Relaxed structures: Pm-3m HfRu(111) on Fddd TiSi2(001)

1 cell of HfRu(111) on 1 of TiSi2(001), with [1-10] along [110]; the film is strained by +4.9% and +4.3% in the plane and −3.3% along its normal. The learned potential PET-MAD placed the film on the substrate, for up to three pairs of terminations. DFT then relaxed up to 6 Å on each side of the interface, with the rest of the substrate held and the rest of the film rigid, and the same atoms of each slab alone.

The interface (7 Hf, 7 Ru, 12 Si and 6 Ti atoms), relaxed in r2SCAN+rVV10:
32
Lattice="4.7565 0 0 2.3574 4.1312 0 0 0 38.4" pbc="T T F"
Si 2.381 1.488 7.344
Si 4.732 2.642 7.346
Ti 7.11 4.13 7.322
Ti 4.735 4.131 9.425
Si 4.777 1.376 9.453
Si 2.334 2.752 9.452
Si 1.158 0.661 11.558
Ti 3.556 2.065 11.56
Si 5.951 3.47 11.557
Si 3.526 0.67 13.679
Ti 1.177 2.062 13.688
Si 3.584 3.453 13.675
Si 2.417 1.389 15.836
Si 4.699 2.737 15.825
Ti 2.366 4.12 15.77
Si 4.807 1.358 17.894
Si 2.267 2.77 17.922
Ti 4.703 4.115 18.027
Ru 3.51 1.807 19.708
Hf 5.918 3.022 20.485
Ru 1.183 0.302 21.428
Hf 3.543 1.653 22.325
Ru 5.906 3.046 23.207
Hf 1.167 0.282 24.07
Ru 3.534 1.662 24.986
Hf 5.905 3.039 25.885
Ru 1.16 0.283 26.814
Hf 3.529 1.659 27.716
Ru 5.899 3.035 28.609
Hf 1.156 0.281 29.561
Ru 3.528 1.656 30.28
Hf 5.892 3.031 31.129

The strained slab of Pm-3m HfRu(111) alone (7 Hf and 7 Ru atoms), relaxed in r2SCAN+rVV10:
14
Lattice="4.7565 0 0 2.3574 4.1312 0 0 0 25.6" pbc="T T F"
Ru 3.551 1.626 7.174
Hf 5.902 2.988 7.84
Ru 1.169 0.243 8.73
Hf 3.532 1.615 9.592
Ru 5.903 2.991 10.511
Hf 1.157 0.238 11.384
Ru 3.525 1.615 12.303
Hf 5.896 2.992 13.202
Ru 1.151 0.236 14.132
Hf 3.521 1.611 15.033
Ru 5.89 2.988 15.926
Hf 1.147 0.234 16.879
Ru 3.519 1.608 17.598
Hf 5.883 2.984 18.446

The interface (7 Hf, 7 Ru, 12 Si and 6 Ti atoms), relaxed in r2SCAN+rVV10:
32
Lattice="4.7565 0 0 2.3574 4.1312 0 0 0 38.4" pbc="T T F"
Si 2.381 1.488 7.225
Si 4.732 2.642 7.227
Ti 7.11 4.13 7.203
Si 4.777 1.376 9.333
Si 2.334 2.752 9.332
Ti 4.735 4.131 9.306
Si 1.158 0.661 11.438
Ti 3.556 2.065 11.441
Si 5.951 3.47 11.438
Si 3.575 3.477 13.543
Si 3.524 0.678 13.584
Ti 1.191 2.068 13.559
Si 2.387 1.38 15.743
Si 4.688 2.8 15.654
Ti 2.334 4.05 15.682
Si 4.797 1.422 17.556
Ti 2.378 0.065 17.9
Si 2.317 2.767 18.259
Hf 4.626 2.123 19.939
Ru 2.25 3.514 20.691
Hf 2.257 0.765 21.59
Ru 4.625 2.156 22.535
Hf 2.239 3.532 23.404
Ru 2.25 0.777 24.285
Hf 4.618 2.152 25.189
Ru 2.233 3.529 26.087
Hf 2.245 0.773 27.039
Ru 4.614 2.15 27.894
Hf 2.227 3.524 28.816
Ru 2.241 0.771 29.672
Hf 4.609 2.143 30.559
Ru 2.224 3.514 31.24

The strained slab of Pm-3m HfRu(111) alone (7 Hf and 7 Ru atoms), relaxed in r2SCAN+rVV10:
14
Lattice="4.7565 0 0 2.3574 4.1312 0 0 0 25.6" pbc="T T F"
Hf 4.635 2.166 7.178
Ru 2.24 3.536 8.013
Hf 2.259 0.785 8.754
Ru 4.63 2.163 9.685
Hf 2.243 3.539 10.599
Ru 2.257 0.785 11.495
Hf 4.623 2.16 12.39
Ru 2.238 3.537 13.289
Hf 2.25 0.78 14.241
Ru 4.619 2.158 15.095
Hf 2.232 3.531 16.017
Ru 2.246 0.779 16.873
Hf 4.614 2.15 17.761
Ru 2.229 3.522 18.442
